Relaxed crystal structures

Ta48MnSi15 (P1), relaxed in r2SCAN:
{"group": "P1", "cell": {"a": 10.186, "b": 10.178, "c": 10.356, "alpha": 89.96, "beta": 89.85, "gamma": 90.02}, "sites": [["Mn", "1a", 0.0505, 0.2306, 0.2455], ["Si", "1a", 0.046, 0.22, 0.7614], ["Si", "1a", 0.9551, 0.7778, 0.235], ["Si", "1a", 0.955, 0.7803, 0.7354], ["Si", "1a", 0.781, 0.5435, 0.0162], ["Si", "1a", 0.78, 0.5457, 0.5159], ["Si", "1a", 0.2199, 0.4553, 0.4872], ["Si", "1a", 0.2196, 0.4548, 0.9851], ["Si", "1a", 0.4563, 0.2788, 0.2652], ["Si", "1a", 0.455, 0.2802, 0.7649], ["Si", "1a", 0.5445, 0.7205, 0.2346], ["Si", "1a", 0.5452, 0.7201, 0.7348], ["Si", "1a", 0.7208, 0.9552, 0.0148], ["Si", "1a", 0.7215, 0.9565, 0.5136], ["Si", "1a", 0.2793, 0.0446, 0.485], ["Si", "1a", 0.2794, 0.0443, 0.9854], ["Ta", "1a", 0.0356, 0.5571, 0.1213], ["Ta", "1a", 0.036, 0.5631, 0.6188], ["Ta", "1a", 0.963, 0.4387, 0.3802], ["Ta", "1a", 0.9633, 0.4372, 0.8809], ["Ta", "1a", 0.4383, 0.5373, 0.3693], ["Ta", "1a", 0.4369, 0.537, 0.8683], ["Ta", "1a", 0.5625, 0.4632, 0.1315], ["Ta", "1a", 0.5622, 0.4637, 0.6319], ["Ta", "1a", 0.4631, 0.9381, 0.1188], ["Ta", "1a", 0.4633, 0.937, 0.6178], ["Ta", "1a", 0.5365, 0.0622, 0.3818], ["Ta", "1a", 0.5363, 0.0616, 0.8815], ["Ta", "1a", 0.0638, 0.9594, 0.3678], ["Ta", "1a", 0.0622, 0.9639, 0.8693], ["Ta", "1a", 0.9396, 0.038, 0.1342], ["Ta", "1a", 0.9383, 0.0356, 0.6298], ["Ta", "1a", 0.103, 0.2317, 0.0084], ["Ta", "1a", 0.1007, 0.2298, 0.5023], ["Ta", "1a", 0.896, 0.7676, 0.4878], ["Ta", "1a", 0.8961, 0.7679, 0.9889], ["Ta", "1a", 0.7661, 0.604, 0.2623], ["Ta", "1a", 0.7682, 0.6048, 0.7635], ["Ta", "1a", 0.2321, 0.3937, 0.243], ["Ta", "1a", 0.2321, 0.3962, 0.7393], ["Ta", "1a", 0.3957, 0.2682, 0.012], ["Ta", "1a", 0.3947, 0.2685, 0.5112], ["Ta", "1a", 0.6045, 0.7324, 0.4878], ["Ta", "1a", 0.6046, 0.7312, 0.9878], ["Ta", "1a", 0.7324, 0.8959, 0.2625], ["Ta", "1a", 0.7317, 0.8962, 0.761], ["Ta", "1a", 0.2595, 0.1086, 0.2404], ["Ta", "1a", 0.2699, 0.1037, 0.7378], ["Ta", "1a", 0.1514, 0.6632, 0.3607], ["Ta", "1a", 0.1487, 0.6641, 0.8615], ["Ta", "1a", 0.85, 0.3325, 0.1427], ["Ta", "1a", 0.8509, 0.3361, 0.6381], ["Ta", "1a", 0.3357, 0.6493, 0.1105], ["Ta", "1a", 0.3362, 0.6505, 0.6105], ["Ta", "1a", 0.6651, 0.3516, 0.3895], ["Ta", "1a", 0.6639, 0.3503, 0.8886], ["Ta", "1a", 0.3498, 0.836, 0.3596], ["Ta", "1a", 0.3502, 0.8355, 0.8602], ["Ta", "1a", 0.6488, 0.1624, 0.1395], ["Ta", "1a", 0.6496, 0.1644, 0.6388], ["Ta", "1a", 0.1651, 0.8487, 0.1114], ["Ta", "1a", 0.1646, 0.85, 0.6112], ["Ta", "1a", 0.84, 0.1524, 0.3861], ["Ta", "1a", 0.8361, 0.1499, 0.8879]]}

Ta48ReSi15 (P1), relaxed in r2SCAN:
{"group": "P1", "cell": {"a": 10.212, "b": 10.183, "c": 10.382, "alpha": 89.91, "beta": 89.8, "gamma": 89.97}, "sites": [["Re", "1a", 0.0501, 0.2319, 0.2473], ["Si", "1a", 0.0445, 0.2202, 0.7605], ["Si", "1a", 0.9548, 0.7766, 0.2354], ["Si", "1a", 0.9549, 0.7801, 0.7353], ["Si", "1a", 0.7802, 0.5451, 0.0151], ["Si", "1a", 0.7791, 0.5466, 0.5162], ["Si", "1a", 0.2208, 0.456, 0.4872], ["Si", "1a", 0.2196, 0.4554, 0.9845], ["Si", "1a", 0.4586, 0.2797, 0.2657], ["Si", "1a", 0.455, 0.2802, 0.765], ["Si", "1a", 0.5445, 0.7203, 0.2341], ["Si", "1a", 0.5452, 0.7201, 0.7346], ["Si", "1a", 0.7194, 0.9542, 0.014], ["Si", "1a", 0.7205, 0.9555, 0.5145], ["Si", "1a", 0.2795, 0.0445, 0.4857], ["Si", "1a", 0.2796, 0.0436, 0.9848], ["Ta", "1a", 0.0348, 0.555, 0.1221], ["Ta", "1a", 0.0366, 0.5633, 0.6194], ["Ta", "1a", 0.9633, 0.4435, 0.3819], ["Ta", "1a", 0.9623, 0.4374, 0.8806], ["Ta", "1a", 0.44, 0.5381, 0.37], ["Ta", "1a", 0.4368, 0.5372, 0.8679], ["Ta", "1a", 0.5626, 0.4637, 0.1311], ["Ta", "1a", 0.5624, 0.4638, 0.6323], ["Ta", "1a", 0.4633, 0.9367, 0.1176], ["Ta", "1a", 0.4633, 0.937, 0.618], ["Ta", "1a", 0.5364, 0.0622, 0.3826], ["Ta", "1a", 0.536, 0.0613, 0.881], ["Ta", "1a", 0.0654, 0.9581, 0.3673], ["Ta", "1a", 0.0625, 0.9637, 0.8684], ["Ta", "1a", 0.9374, 0.0332, 0.1311], ["Ta", "1a", 0.9376, 0.0351, 0.6297], ["Ta", "1a", 0.1041, 0.2311, 0.0017], ["Ta", "1a", 0.1016, 0.231, 0.5088], ["Ta", "1a", 0.8963, 0.768, 0.488], ["Ta", "1a", 0.8963, 0.7683, 0.9888], ["Ta", "1a", 0.7651, 0.6038, 0.2621], ["Ta", "1a", 0.7682, 0.6051, 0.7633], ["Ta", "1a", 0.2399, 0.3996, 0.2412], ["Ta", "1a", 0.2326, 0.3965, 0.7394], ["Ta", "1a", 0.3957, 0.2681, 0.012], ["Ta", "1a", 0.3957, 0.2686, 0.5117], ["Ta", "1a", 0.6043, 0.7325, 0.4876], ["Ta", "1a", 0.6041, 0.7308, 0.9871], ["Ta", "1a", 0.7318, 0.8954, 0.2627], ["Ta", "1a", 0.7316, 0.896, 0.761], ["Ta", "1a", 0.2683, 0.1063, 0.2403], ["Ta", "1a", 0.2697, 0.1042, 0.7379], ["Ta", "1a", 0.1524, 0.6642, 0.3609], ["Ta", "1a", 0.1484, 0.6645, 0.8616], ["Ta", "1a", 0.8433, 0.3345, 0.1404], ["Ta", "1a", 0.8502, 0.3369, 0.6381], ["Ta", "1a", 0.3358, 0.65, 0.1098], ["Ta", "1a", 0.3365, 0.6507, 0.6109], ["Ta", "1a", 0.6655, 0.3519, 0.3906], ["Ta", "1a", 0.6636, 0.3507, 0.8883], ["Ta", "1a", 0.3509, 0.8356, 0.3602], ["Ta", "1a", 0.3498, 0.8353, 0.8591], ["Ta", "1a", 0.6471, 0.1608, 0.1388], ["Ta", "1a", 0.6496, 0.1641, 0.6393], ["Ta", "1a", 0.1647, 0.8483, 0.1113], ["Ta", "1a", 0.1644, 0.8502, 0.6112], ["Ta", "1a", 0.8364, 0.1501, 0.3884], ["Ta", "1a", 0.835, 0.1492, 0.887]]}

Ta48CrSi15 (P1), relaxed in r2SCAN:
{"group": "P1", "cell": {"a": 10.195, "b": 10.172, "c": 10.366, "alpha": 89.97, "beta": 89.84, "gamma": 90.01}, "sites": [["Cr", "1a", 0.0494, 0.234, 0.2485], ["Si", "1a", 0.0455, 0.2201, 0.7613], ["Si", "1a", 0.955, 0.7769, 0.2353], ["Si", "1a", 0.9547, 0.7799, 0.7354], ["Si", "1a", 0.7804, 0.544, 0.0157], ["Si", "1a", 0.7797, 0.5456, 0.5156], ["Si", "1a", 0.2201, 0.4553, 0.4868], ["Si", "1a", 0.2197, 0.455, 0.9847], ["Si", "1a", 0.4564, 0.2784, 0.2651], ["Si", "1a", 0.4548, 0.28, 0.7648], ["Si", "1a", 0.544, 0.7207, 0.2343], ["Si", "1a", 0.545, 0.72, 0.7346], ["Si", "1a", 0.7207, 0.9552, 0.0145], ["Si", "1a", 0.721, 0.9562, 0.5135], ["Si", "1a", 0.2795, 0.0446, 0.4848], ["Si", "1a", 0.2791, 0.0442, 0.9852], ["Ta", "1a", 0.0352, 0.5553, 0.1218], ["Ta", "1a", 0.0361, 0.5629, 0.6188], ["Ta", "1a", 0.9634, 0.4399, 0.3801], ["Ta", "1a", 0.9625, 0.4373, 0.8805], ["Ta", "1a", 0.4386, 0.5374, 0.3692], ["Ta", "1a", 0.4368, 0.5369, 0.868], ["Ta", "1a", 0.5622, 0.4631, 0.1313], ["Ta", "1a", 0.5621, 0.4635, 0.632], ["Ta", "1a", 0.4626, 0.9382, 0.1187], ["Ta", "1a", 0.4632, 0.937, 0.6176], ["Ta", "1a", 0.5362, 0.0619, 0.3816], ["Ta", "1a", 0.5361, 0.0614, 0.8814], ["Ta", "1a", 0.0637, 0.9594, 0.3678], ["Ta", "1a", 0.0621, 0.9636, 0.8689], ["Ta", "1a", 0.9398, 0.0374, 0.1336], ["Ta", "1a", 0.9373, 0.0351, 0.6305], ["Ta", "1a", 0.1033, 0.2318, 0.0063], ["Ta", "1a", 0.1006, 0.2294, 0.5049], ["Ta", "1a", 0.8957, 0.7676, 0.4878], ["Ta", "1a", 0.8962, 0.7681, 0.9891], ["Ta", "1a", 0.7648, 0.604, 0.2618], ["Ta", "1a", 0.7679, 0.6047, 0.7632], ["Ta", "1a", 0.2346, 0.3961, 0.2417], ["Ta", "1a", 0.2325, 0.3964, 0.7389], ["Ta", "1a", 0.3956, 0.268, 0.0118], ["Ta", "1a", 0.3949, 0.2685, 0.5115], ["Ta", "1a", 0.6042, 0.732, 0.4876], ["Ta", "1a", 0.6043, 0.7312, 0.9876], ["Ta", "1a", 0.7324, 0.8958, 0.2618], ["Ta", "1a", 0.7314, 0.8961, 0.7611], ["Ta", "1a", 0.2596, 0.1081, 0.24], ["Ta", "1a", 0.2699, 0.1036, 0.7377], ["Ta", "1a", 0.1518, 0.6636, 0.361], ["Ta", "1a", 0.1485, 0.6641, 0.8613], ["Ta", "1a", 0.8479, 0.3327, 0.141], ["Ta", "1a", 0.8503, 0.3362, 0.6383], ["Ta", "1a", 0.3353, 0.6495, 0.1103], ["Ta", "1a", 0.336, 0.6505, 0.6105], ["Ta", "1a", 0.6645, 0.3518, 0.3898], ["Ta", "1a", 0.6635, 0.3501, 0.8885], ["Ta", "1a", 0.35, 0.8357, 0.36], ["Ta", "1a", 0.35, 0.8354, 0.86], ["Ta", "1a", 0.6481, 0.162, 0.1393], ["Ta", "1a", 0.6492, 0.1642, 0.6389], ["Ta", "1a", 0.1646, 0.8487, 0.1113], ["Ta", "1a", 0.1641, 0.8503, 0.6113], ["Ta", "1a", 0.8398, 0.1517, 0.3863], ["Ta", "1a", 0.8357, 0.1499, 0.8877]]}

Ta48PdSi15 (P1), relaxed in r2SCAN:
{"group": "P1", "cell": {"a": 10.195, "b": 10.176, "c": 10.39, "alpha": 89.93, "beta": 89.94, "gamma": 89.95}, "sites": [["Pd", "1a", 0.0527, 0.219, 0.2637], ["Si", "1a", 0.0438, 0.2187, 0.7662], ["Si", "1a", 0.9539, 0.7799, 0.2347], ["Si", "1a", 0.9553, 0.7806, 0.7345], ["Si", "1a", 0.7812, 0.545, 0.0158], ["Si", "1a", 0.7811, 0.5463, 0.5163], ["Si", "1a", 0.2185, 0.4544, 0.4836], ["Si", "1a", 0.2172, 0.4552, 0.9843], ["Si", "1a", 0.458, 0.2837, 0.2679], ["Si", "1a", 0.455, 0.2814, 0.7666], ["Si", "1a", 0.5449, 0.7184, 0.2341], ["Si", "1a", 0.5453, 0.719, 0.734], ["Si", "1a", 0.7171, 0.9543, 0.0148], ["Si", "1a", 0.7195, 0.9554, 0.5159], ["Si", "1a", 0.2814, 0.0463, 0.4834], ["Si", "1a", 0.2809, 0.0428, 0.9831], ["Ta", "1a", 0.0354, 0.5624, 0.1194], ["Ta", "1a", 0.0363, 0.5631, 0.618], ["Ta", "1a", 0.9631, 0.4391, 0.3823], ["Ta", "1a", 0.9641, 0.4369, 0.8831], ["Ta", "1a", 0.4379, 0.5373, 0.369], ["Ta", "1a", 0.4364, 0.5368, 0.8676], ["Ta", "1a", 0.5635, 0.4643, 0.1314], ["Ta", "1a", 0.564, 0.4638, 0.6327], ["Ta", "1a", 0.4638, 0.9348, 0.1165], ["Ta", "1a", 0.4637, 0.9369, 0.6182], ["Ta", "1a", 0.5359, 0.0641, 0.3838], ["Ta", "1a", 0.5356, 0.062, 0.8812], ["Ta", "1a", 0.0663, 0.9598, 0.367], ["Ta", "1a", 0.0623, 0.9637, 0.8681], ["Ta", "1a", 0.9317, 0.0333, 0.1317], ["Ta", "1a", 0.9374, 0.0361, 0.6313], ["Ta", "1a", 0.1049, 0.2281, 0.0086], ["Ta", "1a", 0.1037, 0.2313, 0.5179], ["Ta", "1a", 0.8964, 0.7696, 0.4877], ["Ta", "1a", 0.8949, 0.7693, 0.9873], ["Ta", "1a", 0.7677, 0.6039, 0.2622], ["Ta", "1a", 0.7689, 0.6048, 0.7636], ["Ta", "1a", 0.2379, 0.4013, 0.235], ["Ta", "1a", 0.2303, 0.3957, 0.7392], ["Ta", "1a", 0.3942, 0.2685, 0.0135], ["Ta", "1a", 0.3974, 0.2699, 0.514], ["Ta", "1a", 0.6044, 0.7315, 0.4872], ["Ta", "1a", 0.6038, 0.7296, 0.9871], ["Ta", "1a", 0.7299, 0.8957, 0.2631], ["Ta", "1a", 0.7313, 0.8959, 0.7617], ["Ta", "1a", 0.2809, 0.1033, 0.2337], ["Ta", "1a", 0.2688, 0.1043, 0.7379], ["Ta", "1a", 0.1513, 0.6638, 0.3581], ["Ta", "1a", 0.149, 0.6645, 0.8601], ["Ta", "1a", 0.8468, 0.3357, 0.1423], ["Ta", "1a", 0.8513, 0.3366, 0.6401], ["Ta", "1a", 0.3354, 0.6501, 0.109], ["Ta", "1a", 0.336, 0.6493, 0.6095], ["Ta", "1a", 0.6672, 0.3512, 0.3913], ["Ta", "1a", 0.6642, 0.3509, 0.8909], ["Ta", "1a", 0.3524, 0.8358, 0.3599], ["Ta", "1a", 0.3504, 0.8351, 0.8575], ["Ta", "1a", 0.6471, 0.1626, 0.1407], ["Ta", "1a", 0.6499, 0.1648, 0.6414], ["Ta", "1a", 0.1634, 0.8521, 0.1116], ["Ta", "1a", 0.1648, 0.8515, 0.6092], ["Ta", "1a", 0.835, 0.1485, 0.3903], ["Ta", "1a", 0.8358, 0.1493, 0.8924]]}

Ta48MnSi15 (P1), relaxed in r2SCAN:
{"group": "P1", "cell": {"a": 10.132, "b": 10.176, "c": 10.475, "alpha": 89.99, "beta": 89.48, "gamma": 89.99}, "sites": [["Mn", "1a", 0.2356, 0.2491, 0.8857], ["Si", "1a", 0.0472, 0.2174, 0.7606], ["Si", "1a", 0.9532, 0.7787, 0.2334], ["Si", "1a", 0.9545, 0.7837, 0.7354], ["Si", "1a", 0.7843, 0.5457, 0.0139], ["Si", "1a", 0.7826, 0.5449, 0.516], ["Si", "1a", 0.2147, 0.4562, 0.4756], ["Si", "1a", 0.2161, 0.4527, 0.988], ["Si", "1a", 0.4618, 0.2833, 0.2771], ["Si", "1a", 0.4485, 0.283, 0.7679], ["Si", "1a", 0.5451, 0.7178, 0.2316], ["Si", "1a", 0.5455, 0.7165, 0.7341], ["Si", "1a", 0.7158, 0.9535, 0.0132], ["Si", "1a", 0.7234, 0.9593, 0.5139], ["Si", "1a", 0.2826, 0.0412, 0.4777], ["Si", "1a", 0.2777, 0.0475, 0.989], ["Ta", "1a", 0.0353, 0.5622, 0.1202], ["Ta", "1a", 0.0326, 0.5672, 0.6127], ["Ta", "1a", 0.9637, 0.4353, 0.3761], ["Ta", "1a", 0.9705, 0.4281, 0.8869], ["Ta", "1a", 0.4399, 0.5377, 0.3694], ["Ta", "1a", 0.432, 0.535, 0.8665], ["Ta", "1a", 0.5674, 0.4659, 0.1361], ["Ta", "1a", 0.5633, 0.4632, 0.6329], ["Ta", "1a", 0.4624, 0.9365, 0.117], ["Ta", "1a", 0.467, 0.9332, 0.615], ["Ta", "1a", 0.5385, 0.062, 0.3842], ["Ta", "1a", 0.5329, 0.0667, 0.8837], ["Ta", "1a", 0.0641, 0.9582, 0.3667], ["Ta", "1a", 0.0651, 0.9679, 0.868], ["Ta", "1a", 0.9274, 0.0307, 0.1383], ["Ta", "1a", 0.9381, 0.036, 0.6321], ["Ta", "1a", 0.087, 0.2366, 0.0657], ["Ta", "1a", 0.1018, 0.2265, 0.5004], ["Ta", "1a", 0.896, 0.7702, 0.4879], ["Ta", "1a", 0.8961, 0.7723, 0.9864], ["Ta", "1a", 0.7692, 0.6038, 0.2634], ["Ta", "1a", 0.7723, 0.6031, 0.7629], ["Ta", "1a", 0.2404, 0.3986, 0.2398], ["Ta", "1a", 0.2267, 0.4078, 0.7179], ["Ta", "1a", 0.4074, 0.2676, 0.0361], ["Ta", "1a", 0.3927, 0.2682, 0.5126], ["Ta", "1a", 0.6064, 0.7321, 0.4867], ["Ta", "1a", 0.6027, 0.7276, 0.985], ["Ta", "1a", 0.7277, 0.8939, 0.2617], ["Ta", "1a", 0.728, 0.8974, 0.7609], ["Ta", "1a", 0.2701, 0.1073, 0.2444], ["Ta", "1a", 0.2681, 0.0927, 0.7187], ["Ta", "1a", 0.1499, 0.6663, 0.3548], ["Ta", "1a", 0.1475, 0.6637, 0.8604], ["Ta", "1a", 0.8407, 0.3388, 0.146], ["Ta", "1a", 0.8534, 0.3373, 0.6411], ["Ta", "1a", 0.335, 0.6481, 0.1095], ["Ta", "1a", 0.3377, 0.6521, 0.6043], ["Ta", "1a", 0.6711, 0.3487, 0.3969], ["Ta", "1a", 0.6635, 0.3513, 0.8906], ["Ta", "1a", 0.3543, 0.8352, 0.3552], ["Ta", "1a", 0.3502, 0.837, 0.8586], ["Ta", "1a", 0.6499, 0.159, 0.1449], ["Ta", "1a", 0.6471, 0.1655, 0.6425], ["Ta", "1a", 0.1619, 0.8535, 0.1117], ["Ta", "1a", 0.1626, 0.8486, 0.6058], ["Ta", "1a", 0.8494, 0.1525, 0.3855], ["Ta", "1a", 0.837, 0.1504, 0.8946]]}
